Relaxed structures from a DFT study of these cases:
- (cyclopentadienyl)trimethoxohafnium adsorbed on a full inhibitor layer of acetic acid (bound by AcOH → C2H3O2* + ½ H2; 7.6 per nm²) on bare Ru(0001)
- the reaction HfCp(OMe)3 → Hf(C5H5)(OMe)2* + OMe* (HfCp(OMe)3 = (cyclopentadienyl)trimethoxohafnium) at a full inhibitor layer of acetic acid (bound by AcOH → C2H3O2* + ½ H2; 7.6 per nm²) on bare Ru(0001)
- the reaction [C2H3O2]* + HfCp(OMe)3 → OMe* + [C2H3O2]Hf(C5H5)(OMe)2* (HfCp(OMe)3 = (cyclopentadienyl)trimethoxohafnium) at a full inhibitor layer of acetic acid (bound by AcOH → C2H3O2* + ½ H2; 7.6 per nm²) on bare Ru(0001)
- (cyclopentadienyl)trimethoxohafnium adsorbed on a full inhibitor layer of acetic acid (bound by AcOH → C2H3O2* + ½ H2; 7.6 per nm²), less one molecule per cell, on bare Ru(0001)
- the reaction [C2H3O2]* + HfCp(OMe)3 → OMe* + [C2H3O2]Hf(C5H5)(OMe)2* (HfCp(OMe)3 = (cyclopentadienyl)trimethoxohafnium) at a full inhibitor layer of acetic acid (bound by AcOH → C2H3O2* + ½ H2; 7.6 per nm²), less one molecule per cell, on bare Ru(0001)
- the reaction HfCp(OMe)3 → C8H13HfO3* + H* (by C-H scission; HfCp(OMe)3 = (cyclopentadienyl)trimethoxohafnium) at a full inhibitor layer of acetic acid (bound by AcOH → C2H3O2* + ½ H2; 7.6 per nm²), less one molecule per cell, on bare Ru(0001)
- the reaction HfCp(OMe)3 → Hf(C5H5)(OMe)2* + OMe* (HfCp(OMe)3 = (cyclopentadienyl)trimethoxohafnium) at a full inhibitor layer of acetic acid (bound by AcOH → C2H3O2* + ½ H2; 7.6 per nm²), less one molecule per cell, on bare Ru(0001)

They can include metastable forms and reference structures, such as a clean host or a free molecule. Learned potentials proposed many of the starting structures, and made any amorphous part.

A slab (C30H47HfO25Ru100), relaxed in r2SCAN+rVV10 with the first 50 atoms held:
203
Lattice="13.485 0 0 -6.7425 11.6784 0 0 0 30" pbc="T T F"
Ru 0 1.557 6
Ru 2.697 1.557 6
Ru 5.394 1.557 6
Ru 8.091 1.557 6
Ru 10.788 1.557 6
Ru -1.349 3.893 6
Ru 1.348 3.893 6
Ru 4.045 3.893 6
Ru 6.742 3.893 6
Ru 9.439 3.893 6
Ru -2.697 6.229 6
Ru 0 6.229 6
Ru 2.697 6.229 6
Ru 5.394 6.229 6
Ru 8.091 6.229 6
Ru -4.046 8.564 6
Ru -1.349 8.564 6
Ru 1.348 8.564 6
Ru 4.045 8.564 6
Ru 6.742 8.564 6
Ru -5.394 10.9 6
Ru -2.697 10.9 6
Ru 0 10.9 6
Ru 2.697 10.9 6
Ru 5.394 10.9 6
Ru 1.348 0.779 8.126
Ru 4.045 0.779 8.126
Ru 6.742 0.779 8.126
Ru 9.439 0.779 8.126
Ru 12.136 0.779 8.126
Ru 0 3.114 8.126
Ru 2.697 3.114 8.126
Ru 5.394 3.114 8.126
Ru 8.091 3.114 8.126
Ru 10.788 3.114 8.126
Ru -1.349 5.45 8.126
Ru 1.348 5.45 8.126
Ru 4.045 5.45 8.126
Ru 6.742 5.45 8.126
Ru 9.439 5.45 8.126
Ru -2.697 7.786 8.126
Ru 0 7.786 8.126
Ru 2.697 7.786 8.126
Ru 5.394 7.786 8.126
Ru 8.091 7.786 8.126
Ru -4.046 10.121 8.126
Ru -1.349 10.121 8.126
Ru 1.348 10.121 8.126
Ru 4.045 10.121 8.126
Ru 6.742 10.121 8.126
Ru 0.002 1.565 10.247
Ru 9.444 3.886 10.248
Ru 5.378 6.222 10.247
Ru 4.039 8.561 10.247
Ru 6.747 8.561 10.204
Ru -5.396 10.908 10.245
Ru 5.39 10.913 10.243
Ru 2.704 1.558 10.259
Ru 5.4 1.556 10.268
Ru 8.089 1.562 10.279
Ru 10.789 1.559 10.262
Ru -1.35 3.895 10.256
Ru 1.351 3.898 10.26
Ru 4.05 3.892 10.267
Ru 6.743 3.881 10.252
Ru -2.697 6.229 10.261
Ru 0.001 6.227 10.26
Ru 2.694 6.213 10.272
Ru 8.095 6.228 10.254
Ru -4.041 8.552 10.254
Ru -1.352 8.566 10.261
Ru 1.352 8.564 10.256
Ru -2.69 10.898 10.256
Ru -0.002 10.896 10.266
Ru 2.69 10.906 10.259
Ru 5.439 7.809 12.232
Ru 6.732 10.081 12.236
Ru 1.348 0.744 12.285
Ru 6.774 0.748 12.315
Ru 4.061 0.78 12.297
Ru 9.487 0.792 12.317
Ru 12.145 0.772 12.287
Ru 0.025 3.114 12.289
Ru 2.67 3.126 12.306
Ru 5.391 3.077 12.316
Ru 10.809 3.14 12.302
Ru 8.115 3.159 12.298
Ru -1.373 5.444 12.296
Ru 1.338 5.473 12.315
Ru 4.087 5.453 12.316
Ru 6.692 5.462 12.277
Ru 9.405 5.458 12.278
Ru -2.713 7.79 12.305
Ru 0.022 7.774 12.29
Ru 2.738 7.791 12.291
Ru 8.057 7.802 12.268
Ru -4.074 10.133 12.287
Ru -1.375 10.091 12.312
Ru 1.339 10.126 12.301
Ru 4.045 10.098 12.288
O 6.747 8.59 13.792
O 8.476 4.531 14.054
O 5.279 5.618 14.211
O 12.038 0.722 14.348
O 0.192 3.076 14.348
O 1.331 0.511 14.352
O 6.933 0.526 14.386
O 9.797 0.791 14.401
O 4.153 0.881 14.366
O 5.269 2.825 14.401
O 2.432 3.102 14.387
O 10.907 3.355 14.402
O -1.539 5.336 14.37
O 1.247 5.693 14.4
O 0.14 7.64 14.352
O -2.686 7.946 14.364
O 3.021 7.869 14.373
O 4.103 9.833 14.385
O -1.529 9.875 14.387
O -4.317 10.238 14.378
O 1.285 10.249 14.378
C 1.301 3.047 14.942
C -2.105 8.903 14.946
C -4.882 11.213 14.945
C 10.938 0.785 14.951
C 4.746 1.817 14.961
C -2.038 4.347 14.968
C 0.705 6.691 14.952
C 3.581 8.839 14.956
C 0.773 11.243 14.959
C 6.801 8.61 15.204
H 8.699 2.259 15.29
C 8.473 4.344 15.311
H 7.05 2.813 15.371
C 5.214 5.462 15.467
H 3.101 5.628 15.538
H 7.832 8.443 15.512
H 6.175 7.81 15.595
H 6.445 9.579 15.569
C 8.049 2.999 15.763
H 3.757 4.092 16.038
C 3.906 5.168 16.105
O 8.781 5.261 16.13
O 6.247 5.58 16.191
C 1.254 2.97 16.441
C -2.099 8.879 16.448
C -4.952 11.22 16.447
C 11.001 0.838 16.452
C 4.833 1.715 16.458
C -1.995 4.373 16.47
C 0.71 6.772 16.453
C 3.637 8.777 16.459
C 0.88 11.281 16.457
H 5.038 0.681 16.729
H 1.918 11.117 16.74
H 0.879 0.041 16.772
H 2.648 0.099 16.828
H 11.908 1.356 16.756
H 2.115 2.439 16.832
H 0.342 2.469 16.757
H 8.092 2.88 16.846
H 1.265 3.983 16.848
H -0.974 4.17 16.789
H -2.284 5.363 16.821
H -0.275 6.478 16.817
H 3.766 7.748 16.791
H 0.89 7.802 16.756
H -2.583 7.975 16.813
H -1.069 8.902 16.799
H 4.438 9.404 16.844
H -2.607 9.764 16.833
H -4.912 10.212 16.848
H 4.303 11.496 16.837
H 7.286 0.556 16.855
H 10.124 1.331 16.869
H 3.874 1.991 16.897
H 5.58 2.39 16.871
H 10.817 3.634 16.895
H 1.464 6.122 16.89
H 2.687 9.138 16.854
H 0.278 10.477 16.883
H 3.921 5.453 17.157
H 8.787 8.072 17.257
H 6.142 8.099 17.759
Hf 7.518 5.27 17.901
C 8.298 7.658 18.123
C 6.904 7.652 18.377
O 6 4.169 18.495
O 8.748 3.987 18.718
H 10.547 3.101 19.155
H -3.493 6.74 19.228
C 8.933 6.944 19.158
H 5.003 2.617 19.387
C 5.809 3.332 19.595
C 9.733 3.657 19.638
C 6.683 6.937 19.578
H 6.72 2.765 19.83
H 5.723 6.73 20.025
H 10.173 4.55 20.106
C 7.935 6.494 20.057
H 9.326 3.025 20.438
H 5.524 3.904 20.489
H 8.099 5.886 20.935

A slab (C22H33O22Ru100), relaxed in r2SCAN+rVV10 with the first 50 atoms held:
177
Lattice="13.485 0 0 -6.7425 11.6784 0 0 0 25" pbc="T T F"
Ru 0 1.557 6
Ru 2.697 1.557 6
Ru 5.394 1.557 6
Ru 8.091 1.557 6
Ru 10.788 1.557 6
Ru -1.349 3.893 6
Ru 1.348 3.893 6
Ru 4.045 3.893 6
Ru 6.742 3.893 6
Ru 9.439 3.893 6
Ru -2.697 6.229 6
Ru 0 6.229 6
Ru 2.697 6.229 6
Ru 5.394 6.229 6
Ru 8.091 6.229 6
Ru -4.046 8.564 6
Ru -1.349 8.564 6
Ru 1.348 8.564 6
Ru 4.045 8.564 6
Ru 6.742 8.564 6
Ru -5.394 10.9 6
Ru -2.697 10.9 6
Ru 0 10.9 6
Ru 2.697 10.9 6
Ru 5.394 10.9 6
Ru 1.348 0.779 8.126
Ru 4.045 0.779 8.126
Ru 6.742 0.779 8.126
Ru 9.439 0.779 8.126
Ru 12.136 0.779 8.126
Ru 0 3.114 8.126
Ru 2.697 3.114 8.126
Ru 5.394 3.114 8.126
Ru 8.091 3.114 8.126
Ru 10.788 3.114 8.126
Ru -1.349 5.45 8.126
Ru 1.348 5.45 8.126
Ru 4.045 5.45 8.126
Ru 6.742 5.45 8.126
Ru 9.439 5.45 8.126
Ru -2.697 7.786 8.126
Ru 0 7.786 8.126
Ru 2.697 7.786 8.126
Ru 5.394 7.786 8.126
Ru 8.091 7.786 8.126
Ru -4.046 10.121 8.126
Ru -1.349 10.121 8.126
Ru 1.348 10.121 8.126
Ru 4.045 10.121 8.126
Ru 6.742 10.121 8.126
Ru 0.002 1.564 10.249
Ru 6.745 3.885 10.249
Ru 9.444 3.881 10.241
Ru 5.392 6.226 10.237
Ru 8.087 6.234 10.245
Ru -4.04 8.559 10.246
Ru 6.742 8.569 10.244
Ru -5.394 10.901 10.244
Ru 5.394 10.906 10.245
Ru 2.701 1.557 10.262
Ru 5.398 1.554 10.264
Ru 8.089 1.55 10.269
Ru 10.787 1.558 10.261
Ru -1.349 3.892 10.258
Ru 1.348 3.897 10.26
Ru 4.046 3.891 10.265
Ru -2.698 6.229 10.253
Ru 0.002 6.231 10.261
Ru 2.695 6.222 10.263
Ru -1.349 8.565 10.26
Ru 1.35 8.567 10.259
Ru 4.055 8.568 10.255
Ru -2.698 10.898 10.261
Ru -0.005 10.9 10.266
Ru 2.699 10.899 10.265
Ru 6.724 10.095 12.25
Ru 1.342 0.741 12.289
Ru 4.059 0.788 12.308
Ru 6.767 0.76 12.316
Ru 9.478 0.792 12.32
Ru 12.131 0.779 12.286
Ru 0.022 3.115 12.297
Ru 2.666 3.132 12.305
Ru 5.381 3.084 12.311
Ru 8.098 3.14 12.279
Ru 10.799 3.146 12.303
Ru -1.375 5.445 12.292
Ru 9.388 5.448 12.262
Ru 1.347 5.481 12.31
Ru 4.071 5.46 12.284
Ru 6.739 5.457 12.287
Ru -2.707 7.787 12.292
Ru 0.021 7.773 12.301
Ru 2.731 7.81 12.298
Ru 5.428 7.752 12.275
Ru 8.094 7.801 12.272
Ru -4.098 10.121 12.285
Ru -1.385 10.093 12.314
Ru 1.332 10.139 12.305
Ru 4.069 10.091 12.3
O 8.208 4.563 13.919
O 5.334 6.357 13.924
O 11.992 0.769 14.336
O -2.701 7.933 14.336
O -4.478 10.133 14.345
O 1.28 0.464 14.358
O 6.892 0.564 14.381
O 9.748 0.838 14.403
O 4.129 0.947 14.38
O 5.25 2.896 14.38
O 0.193 3.089 14.362
O 2.435 3.151 14.378
O 10.819 3.418 14.386
O -1.536 5.35 14.358
O 1.311 5.705 14.383
O 0.146 7.622 14.36
O 2.972 7.953 14.393
O -1.594 9.886 14.385
O 4.099 9.887 14.369
O 1.227 10.275 14.376
C 10.89 0.819 14.946
C 1.308 3.077 14.947
C 0.754 6.689 14.947
C -2.196 8.922 14.936
C -5.086 11.081 14.924
C 4.668 1.927 14.956
C -2.122 4.409 14.956
C 3.535 8.928 14.966
C 0.648 11.233 14.955
C 5.534 6.671 15.215
C 8.264 4.641 15.262
O 6.09 7.695 15.537
H 8.806 2.628 15.607
H 7.092 2.904 15.556
O 8.488 5.686 15.825
C 8.026 3.322 15.927
H 3.926 5.486 15.921
H 5.479 4.687 15.954
C 4.985 5.64 16.151
C 10.977 0.852 16.444
C 1.309 2.957 16.442
C 0.791 6.745 16.446
C -2.32 8.926 16.43
C -5.424 10.888 16.373
C 4.635 1.963 16.457
C -2.185 4.499 16.453
C 3.558 8.96 16.466
H 7.639 9.889 16.5
C 0.533 11.186 16.45
H 11.778 1.529 16.737
H 1.904 2.091 16.727
H -2.532 5.493 16.732
H -3.222 8.39 16.723
H -0.479 11.463 16.736
H -6.13 11.647 16.701
H 5.654 1.988 16.846
H 0.297 2.839 16.819
H 4.138 2.877 16.781
H 1.635 6.178 16.833
H -0.134 6.314 16.833
H 0.852 7.781 16.773
H 4.558 9.224 16.803
H 2.856 9.721 16.808
H -2.332 9.947 16.806
H 0.758 10.19 16.823
H 4.492 11.532 16.798
H 7.965 0.232 16.889
H 4.112 1.094 16.851
H 10.037 1.164 16.894
H 10.632 3.749 16.867
H 1.771 3.843 16.882
H -1.181 4.351 16.853
H 3.276 7.995 16.88
H -1.453 8.413 16.852
H 8.013 3.439 17.01
H -4.514 10.941 16.975
H 5.132 5.945 17.184
